Relaxed crystal structures

Rb2NaAlBi2 (Ibam), relaxed in r2SCAN+rVV10:
{"group": "Ibam", "cell": {"a": 7.293, "b": 16.491, "c": 7.164}, "sites": [["Rb", "8j", 0.2317, 0.1699, 0], ["Na", "4a", 0, 0, 0.25], ["Al", "4b", 0.5, 0, 0.25], ["Bi", "8j", 0.2079, 0.4035, 0]]}

Na2BaMgBi2 (Pmc21), relaxed in r2SCAN+rVV10:
{"group": "Pmc2_1", "cell": {"a": 5.014, "b": 9.044, "c": 8.44}, "sites": [["Mg", "2a", 0, 0.8365, 0.149], ["Bi", "2a", 0, 0.125, 0.2986], ["Bi", "2b", 0.5, 0.6531, 0.244], ["Na", "2b", 0.5, 0.6957, 0.8692], ["Ba", "2a", 0, 0.4227, 0.0323], ["Na", "2b", 0.5, 0.0594, -0.0117]]}

NaMgBi (Cmc21), relaxed in r2SCAN+rVV10:
{"group": "Cmc2_1", "cell": {"a": 4.77, "b": 26.218, "c": 7.91}, "sites": [["Mg", "4a", 0, 0.9432, 0.155], ["Mg", "4a", 0, 0.6084, 0.3616], ["Mg", "4a", 0, 0.2752, 0.339], ["Bi", "4a", 0, 0.0485, 0.2809], ["Bi", "4a", 0, 0.7158, 0.2312], ["Bi", "4a", 0, 0.3833, 0.24], ["Na", "4a", 0, 0.5238, 0.9944], ["Na", "4a", 0, 0.1491, 0.0347], ["Na", "4a", 0, 0.8227, 0.0413]]}

NaMgBi (Pnma), relaxed in r2SCAN+rVV10:
{"group": "Pnma", "cell": {"a": 8.039, "b": 4.735, "c": 8.681}, "sites": [["Na", "4c", 0.02, 0.25, 0.6716], ["Mg", "4c", 0.141, 0.25, 0.0669], ["Bi", "4c", 0.7747, 0.25, 0.1156]]}

Na3Mg2CdBi3 (Cc), relaxed in r2SCAN+rVV10:
{"group": "Cc", "cell": {"a": 14.731, "b": 8.538, "c": 7.939, "beta": 89.26}, "sites": [["Mg", "4a", 0, 0.8179, 0.143], ["Bi", "4a", 0.0007, 0.1452, 0.2672], ["Na", "4a", -0.0082, 0.4293, 1], ["Cd", "4a", 0.3325, 0.828, 0.3322], ["Bi", "4a", 0.3282, 0.159, 0.2155], ["Na", "4a", 0.3444, 0.5433, 0.9943], ["Mg", "4a", 0.6629, 0.83, 0.3335], ["Bi", "4a", 0.6674, 0.1528, 0.2106], ["Na", "4a", 0.6555, 0.5501, 0.9866]]}

NaMgBi (P63mc), relaxed in r2SCAN+rVV10:
{"group": "P6_3mc", "cell": {"a": 9.806, "c": 7.918}, "sites": [["Mg", "6c", 0.1655, 0.8345, 0.335], ["Mg", "2b", "1/3", "2/3", 0.6294], ["Bi", "6c", 0.8342, 0.1658, 0.218], ["Bi", "2b", "1/3", "2/3", 0.2589], ["Na", "6c", 0.4684, 0.5316, -0.0121], ["Na", "2a", 0, 0, 0.0334]]}

NaMgBi (P63mc), relaxed in r2SCAN:
{"group": "P6_3mc", "cell": {"a": 9.844, "c": 7.977}, "sites": [["Mg", "6c", 0.1653, 0.8347, 0.335], ["Mg", "2b", "1/3", "2/3", 0.6281], ["Bi", "6c", 0.834, 0.166, 0.2168], ["Bi", "2b", "1/3", "2/3", 0.2599], ["Na", "6c", 0.4681, 0.5319, -0.0126], ["Na", "2a", 0, 0, 0.0352]]}

Na4Mg4Bi3Sb (Pmc21), relaxed in r2SCAN+rVV10:
{"group": "Pmc2_1", "cell": {"a": 19.334, "b": 8.524, "c": 7.902}, "sites": [["Mg", "2a", 0, 0.816, 0.143], ["Bi", "2a", 0, 0.1477, 0.2654], ["Na", "2a", 0, 0.4314, 0.995], ["Mg", "4c", 0.1272, 0.3257, 0.325], ["Bi", "4c", 0.1294, 0.6549, 0.2096], ["Na", "4c", 0.1167, 0.0448, 0.9925], ["Mg", "4c", 0.2525, 0.83, 0.3362], ["Sb", "4c", 0.2495, 0.1511, 0.2108], ["Na", "4c", 0.2627, 0.5545, 0.9865], ["Mg", "4c", 0.3756, 0.3156, 0.1421], ["Bi", "4c", 0.3774, 0.6423, 0.2688], ["Na", "4c", 0.3726, 0.9268, 0.0062], ["Mg", "2b", 0.5, 0.8217, 0.3544], ["Bi", "2b", 0.5, 0.1395, 0.2246], ["Na", "2b", 0.5, 0.5735, 0.9817]]}

Na4Mg4Bi3Sb (Pmc21), relaxed in r2SCAN:
{"group": "Pmc2_1", "cell": {"a": 19.404, "b": 8.557, "c": 7.953}, "sites": [["Mg", "2a", 0, 0.8159, 0.143], ["Bi", "2a", 0, 0.1475, 0.2669], ["Na", "2a", 0, 0.4309, 0.9955], ["Mg", "4c", 0.1271, 0.3257, 0.3259], ["Bi", "4c", 0.1294, 0.6548, 0.2093], ["Na", "4c", 0.1165, 0.0454, 0.9929], ["Mg", "4c", 0.2525, 0.8301, 0.337], ["Sb", "4c", 0.2495, 0.1509, 0.2105], ["Na", "4c", 0.2629, 0.5552, 0.9869], ["Mg", "4c", 0.3755, 0.3156, 0.1424], ["Bi", "4c", 0.3773, 0.6424, 0.2706], ["Na", "4c", 0.3726, 0.9264, 0.0069], ["Mg", "2b", 0.5, 0.8218, 0.3553], ["Bi", "2b", 0.5, 0.1394, 0.2239], ["Na", "2b", 0.5, 0.574, 0.9819]]}

Na4Mg4Bi3Sb (P4mm), relaxed in r2SCAN+rVV10:
{"group": "P4mm", "cell": {"a": 6.609, "c": 7.718}, "sites": [["Mg", "4d", 0.2488, 0.2488, 0], ["Sb", "1a", 0, 0, 0.2233], ["Bi", "1b", 0.5, 0.5, 0.2334], ["Bi", "2c", 0.5, 0, 0.7666], ["Na", "1a", 0, 0, 0.6362], ["Na", "1b", 0.5, 0.5, 0.6476], ["Na", "2c", 0.5, 0, 0.3517]]}

Na4Mg4Bi3Sb (Pmc21), relaxed in r2SCAN+rVV10:
{"group": "Pmc2_1", "cell": {"a": 9.435, "b": 8.622, "c": 8.004}, "sites": [["Mg", "2a", 0, 0.8232, 0.138], ["Sb", "2a", 0, 0.1341, 0.2761], ["Na", "2a", 0, 0.4185, 0.0205], ["Mg", "4c", 0.2464, 0.3155, 0.355], ["Bi", "4c", 0.2483, 0.6353, 0.2224], ["Na", "4c", 0.2476, 0.078, 0.9789], ["Mg", "2b", 0.5, 0.8171, 0.1383], ["Bi", "2b", 0.5, 0.1358, 0.271], ["Na", "2b", 0.5, 0.4235, 0.0156]]}
